Relaxed crystal structures

ZrTi2Ni (Cmcm), relaxed in r2SCAN:
{"group": "Cmcm", "cell": {"a": 4.176, "b": 10.085, "c": 6.431}, "sites": [["Zr", "4c", 0, 0.0543, 0.25], ["Ti", "8f", 0, 0.358, 0.0382], ["Ni", "4c", 0, 0.7873, 0.25]]}

Zr2TaTe6 (C2/m), relaxed in r2SCAN:
{"group": "C2/m", "cell": {"a": 15.627, "b": 3.909, "c": 9.738, "beta": 110.15}, "sites": [["Zr", "4i", 0.334, 0, 0.6684], ["Ta", "2a", 0, 0, 0], ["Te", "4i", 0.0235, 0, 0.3001], ["Te", "4i", 0.3079, 0, 0.3578], ["Te", "4i", 0.3655, 0, 0.9794]]}

ScHfZr (Cmcm), relaxed in r2SCAN:
{"group": "Cmcm", "cell": {"a": 3.237, "b": 16.994, "c": 5.092}, "sites": [["Hf", "4c", 0, 0.1092, 0.25], ["Sc", "4c", 0, 0.7801, 0.25], ["Zr", "4c", 0, 0.445, 0.25]]}

Hf2Zr2Ti (Cmcm), relaxed in r2SCAN:
{"group": "Cmcm", "cell": {"a": 3.191, "b": 27.271, "c": 5.039}, "sites": [["Zr", "4c", 0, 0.4652, 0.25], ["Hf", "4c", 0, 0.0688, 0.25], ["Hf", "4c", 0, 0.8624, 0.25], ["Zr", "4c", 0, 0.6703, 0.25], ["Ti", "4c", 0, 0.2657, 0.25]]}
